Relaxed point defects in MgSnO3 (R-3)

Each is one defect in a periodic cell, named by the atoms that it adds and removes. Nearby atoms may have rearranged, and its site needn't be the most stable one. Unless it was free, the lattice is the bulk crystal's, which may come from another functional.

One Sn vacancy (Mg16O48Sn15, charge -4), loosely relaxed in r2SCAN:
79
Lattice="-5.2651 -9.1194 0 -10.5302 0 0 -5.2651 -3.0398 -9.4016" pbc="T T T"
Mg -15.796 -9.119 -9.055
Mg -10.514 -9.169 -9.042
Mg -13.215 -4.55 -9.042
Mg -7.866 -4.52 -9.041
O -9.383 -10.532 -8.306
O -14.962 -4.848 -8.307
O -7.246 -2.859 -8.308
O -14.784 -10.609 -8.212
O -17.592 -9.252 -8.21
O -12.373 -9.225 -8.239
O -15.014 -7.497 -8.212
O -9.691 -7.425 -8.222
O -12.116 -6.134 -8.221
O -6.887 -6.101 -8.238
O -9.787 -4.68 -8.223
O -12.334 -2.912 -8.239
Sn -13.226 -7.631 -7.314
Sn -7.84 -7.636 -7.313
Sn -10.526 -2.971 -7.313
Sn -18.635 -10.76 -6.815
Sn -12.953 -10.759 -6.817
Sn -10.53 -6.078 -6.809
Sn -15.798 -5.837 -6.815
O -16.673 -10.8 -5.908
O -13.899 -9.039 -5.908
O -8.654 -8.967 -5.875
O -11.58 -7.553 -5.885
O -16.812 -7.517 -5.908
O -13.971 -6.258 -5.876
O -8.728 -6.25 -5.884
O -11.282 -4.431 -5.884
O -8.965 -3.01 -5.876
O -11.384 -10.661 -5.667
O -6.132 -4.527 -5.665
O -14.072 -3.048 -5.67
Mg -15.795 -9.119 -5.12
Mg -10.52 -9.076 -5.016
Mg -13.132 -4.588 -5.016
Mg -7.938 -4.57 -5.016
Mg -5.263 -3.038 -4.678
Mg -13.18 -7.613 -4.416
Mg -7.877 -7.606 -4.414
Mg -10.534 -3.018 -4.414
O -6.841 -9.138 -3.521
O -15.026 -7.746 -3.523
O -9.75 -7.724 -3.512
O -12.345 -5.933 -3.513
O -9.497 -4.581 -3.511
O -4.196 -4.581 -3.493
O -7.137 -3.195 -3.494
O -9.726 -1.353 -3.522
O -4.465 -1.343 -3.495
O -12.131 -9.072 -3.446
O -7.139 -5.968 -3.446
O -12.323 -3.197 -3.448
Sn -5.268 -6.072 -2.651
Sn -7.891 -1.521 -2.65
Sn -10.531 -6.079 -2.611
Sn -2.638 -1.525 -2.65
Sn -15.795 -9.119 -2.062
Sn -10.539 -9.121 -2.077
Sn -7.892 -4.565 -2.076
Sn -13.159 -4.55 -2.077
O -13.954 -9.28 -1.226
O -8.714 -9.27 -1.231
O -11.306 -7.454 -1.189
O -6.045 -7.442 -1.227
O -14.201 -6.057 -1.233
O -8.951 -6.063 -1.19
O -11.334 -4.719 -1.189
O -6.06 -4.713 -1.197
O -8.674 -2.91 -1.23
O -3.418 -2.89 -1.197
O -11.591 -1.512 -1.226
O -6.317 -1.514 -1.198
Mg -13.184 -7.582 -0.272
Mg -7.903 -7.625 -0.27
Mg -10.507 -3.031 -0.271
Mg -5.266 -3.039 -0.315

One Sn vacancy (Mg16O48Sn15, charge -3, atomic moments summing to 0.8 μB), loosely relaxed in r2SCAN:
79
Lattice="-5.2651 -9.1194 0 -10.5302 0 0 -5.2651 -3.0398 -9.4016" pbc="T T T"
Mg -15.796 -9.119 -9.064
Mg -10.534 -9.136 -9.066
Mg -13.185 -4.55 -9.06
Mg -7.877 -4.541 -9.059
O -9.37 -10.51 -8.299
O -14.954 -4.853 -8.304
O -7.257 -2.855 -8.303
O -14.765 -10.624 -8.212
O -17.626 -9.273 -8.208
O -12.381 -9.229 -8.235
O -15.02 -7.463 -8.207
O -9.694 -7.43 -8.22
O -12.116 -6.13 -8.22
O -6.88 -6.101 -8.234
O -9.781 -4.683 -8.221
O -12.34 -2.903 -8.231
Sn -13.217 -7.621 -7.31
Sn -7.851 -7.627 -7.307
Sn -10.525 -2.985 -7.311
Sn -18.589 -10.763 -6.778
Sn -12.974 -10.729 -6.795
Sn -10.532 -6.08 -6.805
Sn -15.814 -5.866 -6.79
O -16.653 -10.796 -5.905
O -13.91 -9.029 -5.91
O -8.654 -8.978 -5.883
O -11.585 -7.554 -5.885
O -16.817 -7.533 -5.908
O -13.977 -6.254 -5.882
O -8.729 -6.256 -5.883
O -11.278 -4.429 -5.884
O -8.958 -3.007 -5.884
O -11.369 -10.664 -5.7
O -6.139 -4.516 -5.69
O -14.081 -3.06 -5.693
Mg -15.793 -9.117 -5.098
Mg -10.521 -9.077 -5.015
Mg -13.132 -4.59 -5.013
Mg -7.939 -4.571 -5.014
Mg -5.265 -3.039 -4.677
Mg -13.179 -7.61 -4.407
Mg -7.88 -7.608 -4.405
Mg -10.529 -3.02 -4.404
O -6.842 -9.141 -3.518
O -15.026 -7.744 -3.519
O -9.751 -7.727 -3.512
O -12.347 -5.932 -3.511
O -9.494 -4.58 -3.511
O -4.198 -4.581 -3.496
O -7.135 -3.192 -3.499
O -9.722 -1.353 -3.518
O -4.463 -1.345 -3.5
O -12.131 -9.077 -3.45
O -7.135 -5.967 -3.448
O -12.325 -3.195 -3.449
Sn -5.267 -6.069 -2.65
Sn -10.53 -6.079 -2.617
Sn -7.888 -1.522 -2.647
Sn -2.641 -1.527 -2.648
Sn -15.796 -9.119 -2.07
Sn -10.533 -9.126 -2.081
Sn -13.167 -4.552 -2.078
Sn -7.89 -4.558 -2.079
O -13.961 -9.283 -1.214
O -8.71 -9.27 -1.223
O -11.295 -7.457 -1.188
O -6.039 -7.446 -1.213
O -14.202 -6.062 -1.223
O -8.954 -6.054 -1.186
O -11.342 -4.728 -1.186
O -6.062 -4.715 -1.194
O -8.677 -2.907 -1.222
O -3.414 -2.891 -1.191
O -11.591 -1.505 -1.215
O -6.317 -1.508 -1.193
Mg -13.162 -7.598 -0.304
Mg -7.903 -7.607 -0.295
Mg -10.525 -3.037 -0.297
Mg -5.266 -3.038 -0.32

One interstitial O atom (Mg16O49Sn16, charge -2), relaxed in r2SCAN:
81
Lattice="-5.2651 -9.1194 0 -10.5302 0 0 -5.2651 -3.0398 -9.4016" pbc="T T T"
Mg -15.788 -9.141 -9.116
Mg -10.597 -9.135 -9.058
Mg -7.891 -4.586 -9.089
Mg -13.19 -4.5 -9.105
O -17.668 -9.245 -8.258
O -14.972 -7.463 -8.279
O -12.342 -2.835 -8.267
O -14.747 -10.674 -8.219
O -9.499 -10.67 -8.223
O -9.718 -7.429 -8.244
O -6.82 -6.115 -8.232
O -15.035 -4.697 -8.225
O -9.725 -4.699 -8.232
O -7.093 -2.98 -8.158
O -12.326 -9.517 -8.05
O -12.146 -5.793 -8.007
Sn -13.033 -7.623 -7.622
Sn -7.896 -7.589 -7.352
Sn -10.533 -3.05 -7.357
Sn -5.27 -3.064 -7.258
Sn -18.422 -10.636 -6.824
Sn -15.731 -6.124 -6.808
Sn -10.522 -6.053 -6.792
Sn -13.167 -10.692 -6.677
O -11.539 -7.633 -6.004
O -13.91 -6.316 -5.989
O -14.146 -3.04 -5.955
O -16.6 -10.783 -5.933
O -13.94 -8.989 -5.921
O -8.667 -8.983 -5.921
O -16.841 -7.6 -5.928
O -8.698 -6.246 -5.905
O -8.983 -3.066 -5.9
O -11.314 -10.881 -5.813
O -6.005 -4.497 -5.847
O -11.232 -4.386 -5.849
Mg -13.106 -4.606 -5.167
Mg -15.776 -9.123 -5.063
Mg -10.526 -9.165 -5.046
Mg -7.912 -4.579 -4.986
Mg -13.136 -7.607 -4.534
Mg -7.901 -7.602 -4.402
Mg -10.488 -3.048 -4.376
Mg -5.336 -3.173 -4.129
O -14.505 -4.721 -3.762
O -7.342 -3.074 -3.682
O -15.016 -7.732 -3.569
O -12.256 -5.969 -3.567
O -12.112 -9.122 -3.545
O -6.871 -9.117 -3.522
O -9.745 -7.78 -3.543
O -7.114 -5.947 -3.523
O -9.446 -4.58 -3.481
O -12.33 -3.144 -3.525
O -4.457 -1.397 -3.498
O -9.776 -1.308 -3.537
Sn -5.215 -6.024 -2.766
Sn -7.948 -1.478 -2.661
Sn -10.466 -6.089 -2.638
Sn -2.621 -1.521 -2.622
Sn -13.125 -4.572 -2.181
O -5.713 -4.149 -2.166
Sn -15.821 -9.053 -2.105
Sn -10.536 -9.124 -2.096
Sn -7.781 -4.518 -1.975
O -8.708 -9.277 -1.196
O -13.995 -9.213 -1.224
O -11.309 -7.463 -1.211
O -6.046 -7.359 -1.234
O -8.951 -6.098 -1.216
O -14.243 -6.016 -1.241
O -11.338 -4.727 -1.218
O -3.344 -2.917 -1.215
O -8.717 -2.822 -1.234
O -6.357 -1.473 -1.214
O -11.569 -1.448 -1.196
Mg -13.18 -7.552 -0.361
Mg -5.36 -3.14 -0.416
Mg -10.535 -3.034 -0.356
Mg -7.89 -7.603 -0.269
O -6.848 -4.67 -0.149

One interstitial Sn atom (Mg16O48Sn17, charge +4), loosely relaxed in r2SCAN:
81
Lattice="-5.2651 -9.1194 0 -10.5302 0 0 -5.2651 -3.0398 -9.4016" pbc="T T T"
Mg -10.545 -6.085 -9.191
Mg -15.795 -9.122 -9.044
Mg -10.521 -9.13 -9.008
Mg -13.177 -4.563 -9.006
Mg -7.899 -4.555 -9.011
O -9.435 -10.663 -8.308
O -12.408 -9.205 -8.251
O -15.046 -4.742 -8.307
O -12.296 -2.894 -8.25
O -7.113 -2.846 -8.309
O -14.744 -10.68 -8.231
O -17.671 -9.253 -8.231
O -14.973 -7.433 -8.229
O -6.887 -6.145 -8.247
O -9.777 -7.486 -8.055
O -12.13 -6.03 -8.05
O -9.695 -4.727 -8.058
Sn -5.266 -3.042 -7.561
Sn -13.183 -7.591 -7.281
Sn -7.9 -7.624 -7.283
Sn -10.511 -3.032 -7.283
Sn -18.409 -10.653 -6.823
Sn -13.161 -10.619 -6.824
Sn -15.815 -6.092 -6.82
Sn -10.527 -6.08 -6.544
O -11.284 -10.753 -6.053
O -14.199 -3.092 -6.052
O -6.102 -4.396 -6.048
O -16.618 -10.81 -5.877
O -13.918 -8.991 -5.874
O -8.652 -9.037 -5.856
O -16.847 -7.564 -5.874
O -14.029 -6.23 -5.853
O -8.906 -2.979 -5.858
O -11.623 -7.58 -5.799
O -8.681 -6.279 -5.797
O -11.279 -4.383 -5.797
Mg -15.793 -9.122 -5.061
Mg -10.537 -9.112 -5.097
Mg -13.151 -4.558 -5.096
Mg -7.897 -4.571 -5.094
Mg -5.262 -3.033 -4.916
Mg -13.157 -7.623 -4.383
Mg -7.878 -7.592 -4.382
Mg -10.546 -3.034 -4.384
O -12.075 -9.195 -3.469
O -6.818 -9.077 -3.492
O -14.973 -7.803 -3.494
O -9.76 -7.778 -3.526
O -12.378 -5.903 -3.526
O -7.057 -5.866 -3.466
O -9.443 -4.569 -3.526
O -4.361 -4.484 -3.501
O -12.447 -3.189 -3.472
O -6.957 -3.102 -3.502
O -4.467 -1.549 -3.506
O -9.79 -1.375 -3.494
Sn -5.246 -6.197 -2.653
Sn -10.525 -6.082 -2.67
Sn -7.998 -1.48 -2.651
Sn -2.543 -1.459 -2.654
Sn -5.258 -3.043 -2.352
Sn -10.542 -9.014 -2.051
Sn -13.056 -4.607 -2.052
Sn -15.791 -9.124 -2.034
Sn -7.984 -4.629 -2.05
O -13.941 -9.305 -1.175
O -8.732 -9.34 -1.236
O -11.346 -7.405 -1.211
O -6.031 -7.428 -1.178
O -8.971 -6.131 -1.211
O -14.245 -6.011 -1.235
O -11.264 -4.713 -1.209
O -6.058 -4.535 -1.197
O -3.561 -2.982 -1.204
O -8.607 -2.898 -1.232
O -6.161 -1.607 -1.204
O -11.61 -1.516 -1.179
Mg -13.163 -7.583 -0.32
Mg -7.913 -7.616 -0.322
Mg -10.512 -3.052 -0.32

One interstitial Sn atom (Mg16O48Sn17, charge +2), loosely relaxed in r2SCAN:
81
Lattice="-5.2651 -9.1194 0 -10.5302 0 0 -5.2651 -3.0398 -9.4016" pbc="T T T"
Mg -15.792 -9.128 -9.127
Mg -13.146 -4.519 -9.126
Mg -7.929 -4.533 -9.128
Mg -10.532 -9.096 -8.578
O -14.913 -7.443 -8.361
O -6.907 -6.135 -8.361
O -15.045 -4.602 -8.361
O -14.736 -10.651 -8.218
O -9.422 -10.626 -8.16
O -12.411 -9.301 -8.158
O -9.767 -7.37 -8.157
O -9.775 -4.684 -8.218
O -12.354 -2.845 -8.219
O -17.569 -9.202 -8.103
O -12.192 -6.019 -8.102
O -7.105 -2.958 -8.104
Sn -13.165 -7.611 -7.334
Sn -7.93 -7.563 -7.333
Sn -10.534 -3.02 -7.348
Sn -5.241 -3.002 -7.334
Sn -15.797 -6.059 -7.193
Sn -13.177 -10.663 -6.753
Sn -18.389 -10.607 -6.754
Sn -10.564 -6.028 -6.75
O -16.589 -10.799 -5.883
O -11.324 -10.803 -5.892
O -13.927 -8.963 -5.935
O -8.665 -8.932 -5.894
O -11.612 -7.565 -5.894
O -16.704 -7.408 -5.864
O -14.178 -6.17 -5.862
O -8.717 -6.228 -5.929
O -5.983 -4.602 -5.858
O -11.3 -4.373 -5.881
O -14.219 -2.987 -5.934
O -8.977 -3.007 -5.882
Mg -15.751 -9.183 -5.062
Mg -13.119 -4.455 -5.059
Mg -7.996 -4.54 -5.055
Mg -10.535 -9.1 -5.001
Mg -13.063 -7.678 -4.365
Mg -8.038 -7.623 -4.361
Sn -5.266 -6.061 -4.372
Mg -10.534 -3.021 -4.393
Mg -5.24 -2.883 -4.363
O -14.936 -7.877 -3.69
O -7.27 -5.908 -3.679
O -4.129 -4.403 -3.689
O -12.076 -9.186 -3.535
O -6.844 -9.073 -3.532
O -9.838 -7.724 -3.534
O -12.407 -5.92 -3.529
O -9.531 -4.544 -3.518
O -7.091 -3.195 -3.529
O -12.352 -3.129 -3.517
O -9.72 -1.394 -3.517
O -4.426 -1.274 -3.535
Sn -10.561 -6.063 -2.645
Sn -7.889 -1.521 -2.645
Sn -2.628 -1.48 -2.646
Sn -15.776 -9.115 -2.136
Sn -10.534 -9.101 -2.061
Sn -7.929 -4.553 -2.131
Sn -13.166 -4.514 -2.133
Sn -5.271 -6.057 -1.857
O -8.707 -9.259 -1.19
O -13.95 -9.225 -1.248
O -11.31 -7.44 -1.189
O -8.937 -6.08 -1.246
O -11.344 -4.718 -1.24
O -8.661 -2.872 -1.24
O -3.453 -2.876 -1.248
O -11.601 -1.469 -1.241
O -6.321 -1.485 -1.191
O -6 -7.654 -0.885
O -14.054 -5.893 -0.877
O -6.289 -4.632 -0.875
Mg -10.537 -3.02 -0.621
Mg -13.124 -7.6 -0.285
Mg -7.942 -7.609 -0.284
Mg -5.274 -2.971 -0.281

One interstitial Sn atom (Mg16O48Sn17, charge +3, atomic moments summing to 0.8 μB), relaxed in r2SCAN:
81
Lattice="-5.2651 -9.1194 0 -10.5302 0 0 -5.2651 -3.0398 -9.4016" pbc="T T T"
Mg -10.536 -6.083 -9.195
Mg -15.794 -9.123 -9.057
Mg -10.523 -9.125 -9.027
Mg -13.169 -4.566 -9.026
Mg -7.899 -4.558 -9.028
O -9.437 -10.656 -8.304
O -15.039 -4.743 -8.304
O -7.116 -2.85 -8.304
O -14.745 -10.677 -8.227
O -17.667 -9.255 -8.228
O -12.405 -9.213 -8.245
O -14.973 -7.437 -8.227
O -6.881 -6.142 -8.244
O -12.303 -2.894 -8.245
O -9.776 -7.487 -8.054
O -12.125 -6.031 -8.051
O -9.692 -4.728 -8.054
Sn -5.265 -3.043 -7.562
Sn -13.179 -7.593 -7.286
Sn -7.898 -7.622 -7.287
Sn -10.513 -3.033 -7.287
Sn -18.41 -10.652 -6.819
Sn -13.161 -10.622 -6.819
Sn -15.811 -6.092 -6.818
Sn -10.527 -6.081 -6.543
O -11.282 -10.756 -6.052
O -6.102 -4.396 -6.051
O -14.199 -3.093 -6.053
O -16.616 -10.807 -5.878
O -13.922 -8.989 -5.877
O -8.654 -9.031 -5.861
O -16.844 -7.568 -5.878
O -14.021 -6.231 -5.86
O -8.911 -2.983 -5.861
O -11.621 -7.587 -5.802
O -8.677 -6.275 -5.801
O -11.285 -4.382 -5.801
Mg -10.535 -9.119 -5.078
Mg -13.156 -4.558 -5.078
Mg -7.894 -4.568 -5.077
Mg -15.793 -9.122 -5.048
Mg -5.261 -3.04 -4.911
Mg -13.156 -7.624 -4.38
Mg -7.879 -7.589 -4.381
Mg -10.548 -3.036 -4.38
O -12.078 -9.184 -3.476
O -6.815 -9.066 -3.496
O -14.968 -7.808 -3.497
O -9.757 -7.78 -3.529
O -12.383 -5.905 -3.529
O -7.067 -5.874 -3.477
O -9.445 -4.565 -3.529
O -4.347 -4.49 -3.518
O -12.439 -3.192 -3.476
O -6.973 -3.113 -3.518
O -4.469 -1.53 -3.521
O -9.802 -1.375 -3.498
Sn -5.247 -6.195 -2.664
Sn -10.527 -6.082 -2.675
Sn -8 -1.481 -2.663
Sn -2.543 -1.455 -2.664
Sn -5.262 -3.043 -2.352
Sn -15.793 -9.123 -2.028
Sn -10.544 -9.011 -2.04
Sn -13.056 -4.605 -2.041
Sn -7.984 -4.632 -2.04
O -13.938 -9.301 -1.174
O -8.724 -9.331 -1.227
O -11.353 -7.397 -1.207
O -6.035 -7.426 -1.175
O -8.976 -6.14 -1.207
O -14.244 -6.021 -1.227
O -11.255 -4.711 -1.206
O -6.058 -4.555 -1.182
O -3.551 -2.973 -1.186
O -8.618 -2.894 -1.228
O -6.179 -1.597 -1.185
O -11.611 -1.52 -1.176
Mg -13.166 -7.581 -0.323
Mg -7.912 -7.617 -0.323
Mg -10.509 -3.05 -0.323

O in place of one Mg atom (Mg15O49Sn16, charge +2, atomic moments summing to 1.7 μB), loosely relaxed in r2SCAN:
80
Lattice="-5.2651 -9.1194 0 -10.5302 0 0 -5.2651 -3.0398 -9.4016" pbc="T T T"
Mg -15.787 -9.104 -9.072
Mg -13.174 -4.556 -9.063
Mg -10.557 -9.118 -9.038
Mg -7.878 -4.57 -9.009
O -14.754 -10.672 -8.259
O -12.324 -2.864 -8.265
O -9.477 -10.653 -8.236
O -17.675 -9.23 -8.244
O -12.419 -9.228 -8.235
O -14.969 -7.44 -8.209
O -9.73 -7.445 -8.204
O -12.107 -6.083 -8.206
O -6.848 -6.127 -8.224
O -15.027 -4.699 -8.215
O -9.748 -4.7 -8.223
O -7.093 -2.866 -8.233
Sn -13.158 -7.574 -7.308
Sn -7.911 -7.597 -7.301
Sn -10.523 -3.04 -7.329
Sn -5.264 -3.035 -7.296
Sn -18.404 -10.607 -6.826
Sn -13.194 -10.623 -6.82
Sn -15.785 -6.11 -6.793
Sn -10.522 -6.066 -6.786
O -14.085 -3.103 -6.074
O -11.328 -10.688 -6.031
O -6.129 -4.456 -6.018
O -16.599 -10.791 -5.913
O -13.93 -8.967 -5.886
O -8.685 -9.012 -5.86
O -16.856 -7.593 -5.891
O -11.599 -7.529 -5.868
O -8.716 -6.257 -5.872
O -13.988 -6.217 -5.855
O -11.27 -4.405 -5.894
O -8.945 -3.001 -5.903
Mg -10.59 -9.084 -5.097
Mg -13.097 -4.541 -5.078
Mg -15.796 -9.121 -5.043
Mg -7.883 -4.547 -5.036
Mg -13.178 -7.594 -4.38
Mg -7.896 -7.614 -4.38
Mg -10.499 -3.03 -4.401
O -5.001 -3.103 -3.913
O -4.426 -1.861 -3.588
O -12.056 -9.184 -3.52
O -6.861 -9.151 -3.49
O -9.778 -7.851 -3.499
O -15.034 -7.688 -3.506
O -12.41 -5.884 -3.49
O -7.095 -5.912 -3.519
O -9.499 -4.609 -3.531
O -4.245 -4.318 -3.537
O -12.35 -3.2 -3.483
O -7.297 -3.21 -3.527
O -9.735 -1.326 -3.512
Sn -10.528 -6.102 -2.66
Sn -5.331 -6.089 -2.581
Sn -7.912 -1.519 -2.627
Sn -2.516 -1.555 -2.549
Sn -15.765 -9.097 -2.069
Sn -7.944 -4.567 -2.056
Sn -10.614 -9.065 -1.987
Sn -13.051 -4.546 -1.988
O -8.75 -9.333 -1.277
O -14.237 -6 -1.259
O -13.936 -9.259 -1.21
O -6.039 -7.459 -1.172
O -11.358 -7.4 -1.193
O -8.954 -6.114 -1.23
O -11.247 -4.714 -1.174
O -6.084 -4.701 -1.218
O -8.667 -2.886 -1.176
O -3.368 -2.91 -1.173
O -6.294 -1.535 -1.229
O -11.542 -1.474 -1.143
Mg -13.209 -7.571 -0.324
Mg -7.901 -7.624 -0.335
Mg -10.488 -3.019 -0.29
Mg -5.256 -3.047 -0.307

O in place of one Mg atom (Mg15O49Sn16, charge -2), loosely relaxed in r2SCAN:
80
Lattice="-5.2651 -9.1194 0 -10.5302 0 0 -5.2651 -3.0398 -9.4016" pbc="T T T"
Mg -10.527 -9.159 -9.09
Mg -15.781 -9.123 -9.102
Mg -13.171 -4.537 -9.053
Mg -7.866 -4.543 -9.094
O -6.842 -6.143 -8.288
O -12.306 -2.86 -8.27
O -14.743 -10.657 -8.225
O -9.478 -10.679 -8.209
O -17.637 -9.254 -8.241
O -12.411 -9.254 -8.241
O -14.962 -7.451 -8.245
O -9.722 -7.444 -8.232
O -12.107 -6.085 -8.225
O -15.027 -4.686 -8.227
O -9.742 -4.706 -8.235
O -7.06 -2.875 -8.209
Sn -7.898 -7.598 -7.351
Sn -13.142 -7.601 -7.333
Sn -10.515 -3.048 -7.34
Sn -5.256 -3.044 -7.156
Sn -18.408 -10.632 -6.818
Sn -13.165 -10.637 -6.802
Sn -15.773 -6.099 -6.836
Sn -10.522 -6.085 -6.806
O -11.366 -10.709 -5.97
O -6.124 -4.524 -6.021
O -14.085 -3.056 -6
O -16.578 -10.788 -5.919
O -13.943 -8.971 -5.906
O -8.651 -8.97 -5.923
O -16.836 -7.591 -5.931
O -11.559 -7.592 -5.915
O -13.949 -6.248 -5.926
O -8.697 -6.237 -5.917
O -11.292 -4.423 -5.915
O -8.949 -3.028 -5.911
Mg -10.511 -9.201 -5.012
Mg -15.787 -9.105 -5.032
Mg -7.843 -4.573 -5.048
Mg -13.186 -4.522 -5.022
Mg -13.163 -7.561 -4.386
Mg -7.899 -7.62 -4.402
Mg -10.505 -3.028 -4.397
O -7.368 -3.152 -3.586
O -12.104 -9.098 -3.507
O -6.827 -9.135 -3.541
O -15.042 -7.696 -3.522
O -9.723 -7.696 -3.525
O -12.266 -5.951 -3.531
O -7.158 -5.942 -3.495
O -14.506 -4.756 -3.528
O -9.485 -4.558 -3.498
O -12.324 -3.177 -3.509
O -9.705 -1.331 -3.523
O -4.358 -1.168 -3.515
O -5.91 -3.531 -3.328
Sn -5.287 -5.95 -2.675
Sn -2.622 -1.537 -2.652
Sn -10.497 -6.078 -2.631
Sn -7.898 -1.439 -2.595
Sn -15.81 -9.061 -2.103
Sn -10.474 -9.104 -2.089
Sn -13.116 -4.59 -2.081
Sn -7.909 -4.559 -2.051
O -8.669 -9.27 -1.15
O -13.987 -9.243 -1.191
O -11.284 -7.459 -1.196
O -6.047 -7.425 -1.218
O -8.95 -6.063 -1.174
O -14.214 -6.048 -1.153
O -11.302 -4.715 -1.187
O -8.65 -2.874 -1.18
O -3.38 -2.909 -1.208
O -11.561 -1.479 -1.221
O -6.324 -1.462 -1.195
O -6.14 -4.79 -1.071
Mg -5.269 -3.051 -0.415
Mg -13.162 -7.585 -0.333
Mg -7.867 -7.599 -0.317
Mg -10.521 -3.006 -0.343

O in place of one Mg atom (Mg15O49Sn16, charge -4), loosely relaxed in r2SCAN:
80
Lattice="-5.2651 -9.1194 0 -10.5302 0 0 -5.2651 -3.0398 -9.4016" pbc="T T T"
Mg -15.834 -9.138 -9.069
Mg -10.547 -9.139 -9.051
Mg -7.849 -4.533 -9.041
Mg -13.295 -4.446 -8.825
O -17.361 -11.814 -8.447
O -15.352 -4.772 -8.369
O -12.427 -9.215 -8.254
O -6.949 -6.19 -8.25
O -14.739 -10.65 -8.219
O -9.499 -10.647 -8.183
O -17.677 -9.247 -8.195
O -15.002 -7.493 -8.223
O -9.783 -7.447 -8.18
O -12.134 -6.09 -8.174
O -9.737 -4.732 -8.185
O -7.039 -2.871 -8.17
Sn -13.184 -7.594 -7.286
Sn -7.95 -7.626 -7.295
Sn -10.509 -3.061 -7.319
O -13.692 -3.754 -6.976
Sn -5.17 -3.048 -7.047
Sn -15.836 -6.099 -6.859
Sn -18.433 -10.744 -6.772
Sn -13.198 -10.638 -6.823
Sn -10.556 -6.089 -6.716
O -16.576 -10.802 -5.893
O -11.486 -10.74 -5.93
O -13.981 -8.992 -5.89
O -8.63 -8.9 -5.88
O -16.847 -7.576 -5.885
O -11.605 -7.599 -5.866
O -14.042 -6.293 -5.877
O -8.713 -6.191 -5.857
O -6.056 -4.514 -5.907
O -11.275 -4.404 -5.855
O -8.955 -3.023 -5.887
O -3.886 -2.246 -5.352
Mg -13.446 -4.305 -5.11
Mg -15.819 -9.11 -5.01
Mg -7.813 -4.481 -4.973
Mg -10.32 -9.567 -4.938
Mg -13.142 -7.611 -4.373
Mg -7.93 -7.585 -4.385
Mg -10.536 -3.047 -4.382
O -6.883 -9.142 -3.497
O -15.044 -7.761 -3.485
O -12.337 -5.972 -3.481
O -7.118 -5.928 -3.48
O -4.145 -4.691 -3.5
O -9.517 -4.577 -3.493
O -12.389 -3.184 -3.502
O -9.743 -1.362 -3.469
O -12.16 -9.112 -3.398
O -9.721 -7.738 -3.436
O -7.277 -3.189 -3.44
O -4.549 -1.278 -3.215
Sn -10.526 -6.086 -2.632
Sn -5.281 -6.063 -2.63
Sn -2.701 -1.545 -2.622
Sn -7.898 -1.522 -2.536
Sn -15.829 -9.13 -2.057
Sn -13.175 -4.59 -2.108
Sn -7.922 -4.536 -2.044
Sn -10.566 -9.079 -1.934
O -6.061 -7.45 -1.192
O -11.324 -7.379 -1.176
O -8.954 -6.053 -1.172
O -11.355 -4.72 -1.197
O -6.084 -4.721 -1.169
O -3.414 -2.942 -1.168
O -11.642 -1.52 -1.234
O -14.027 -9.265 -1.126
O -8.702 -9.258 -1.067
O -14.236 -6.067 -1.149
O -8.724 -2.908 -1.124
O -6.372 -1.487 -1.081
Mg -10.593 -3.055 -0.357
Mg -13.185 -7.566 -0.289
Mg -7.885 -7.593 -0.29
Mg -5.288 -3.027 -0.289

O in place of one Mg atom (Mg15O49Sn16, charge +3, atomic moments summing to 2.6 μB), loosely relaxed in r2SCAN:
80
Lattice="-5.2651 -9.1194 0 -10.5302 0 0 -5.2651 -3.0398 -9.4016" pbc="T T T"
Mg -15.789 -9.105 -9.07
Mg -10.545 -9.095 -9.055
Mg -13.157 -4.572 -9.077
Mg -7.906 -4.568 -9.03
O -14.765 -10.681 -8.255
O -9.472 -10.634 -8.242
O -12.387 -9.256 -8.201
O -17.679 -9.217 -8.237
O -14.955 -7.445 -8.206
O -9.723 -7.437 -8.203
O -12.107 -6.096 -8.206
O -6.842 -6.082 -8.179
O -15.012 -4.718 -8.219
O -9.762 -4.697 -8.222
O -12.365 -2.873 -8.227
O -7.116 -2.869 -8.242
Sn -5.27 -3.033 -7.417
Sn -13.136 -7.585 -7.299
Sn -7.918 -7.581 -7.289
Sn -10.543 -3.052 -7.322
Sn -18.406 -10.587 -6.819
Sn -13.226 -10.635 -6.816
Sn -15.759 -6.133 -6.791
Sn -10.527 -6.067 -6.786
O -11.303 -10.691 -6.069
O -6.173 -4.438 -6.074
O -14.124 -3.132 -6.096
O -16.61 -10.794 -5.907
O -13.93 -8.971 -5.885
O -8.689 -9.01 -5.851
O -16.854 -7.586 -5.888
O -11.596 -7.531 -5.859
O -8.725 -6.259 -5.862
O -11.276 -4.41 -5.885
O -8.956 -3.009 -5.9
O -13.983 -6.219 -5.846
Mg -10.579 -9.062 -5.075
Mg -13.083 -4.562 -5.051
Mg -15.799 -9.123 -5.03
Mg -7.931 -4.561 -5.027
Mg -13.173 -7.597 -4.367
Mg -7.895 -7.611 -4.365
Mg -10.504 -3.029 -4.389
O -4.952 -3.098 -3.957
O -7.301 -3.2 -3.564
O -4.425 -1.86 -3.569
O -12.047 -9.191 -3.524
O -6.859 -9.15 -3.49
O -9.774 -7.846 -3.486
O -15.033 -7.686 -3.504
O -12.401 -5.889 -3.475
O -7.088 -5.899 -3.529
O -9.493 -4.603 -3.518
O -4.239 -4.313 -3.545
O -12.355 -3.204 -3.487
O -9.73 -1.326 -3.512
Sn -10.523 -6.101 -2.647
Sn -5.33 -6.085 -2.584
Sn -2.512 -1.557 -2.552
Sn -7.911 -1.513 -2.629
Sn -15.77 -9.098 -2.074
Sn -7.933 -4.568 -2.058
Sn -10.611 -9.067 -1.982
Sn -13.048 -4.543 -1.982
O -8.747 -9.339 -1.276
O -14.239 -5.997 -1.261
O -13.94 -9.261 -1.206
O -6.035 -7.456 -1.17
O -11.354 -7.404 -1.18
O -8.944 -6.108 -1.218
O -11.248 -4.711 -1.158
O -6.081 -4.696 -1.22
O -8.657 -2.886 -1.189
O -3.357 -2.909 -1.161
O -6.3 -1.531 -1.224
O -11.539 -1.47 -1.138
Mg -7.904 -7.633 -0.352
Mg -13.209 -7.565 -0.336
Mg -10.477 -3.016 -0.309
Mg -5.253 -3.044 -0.311
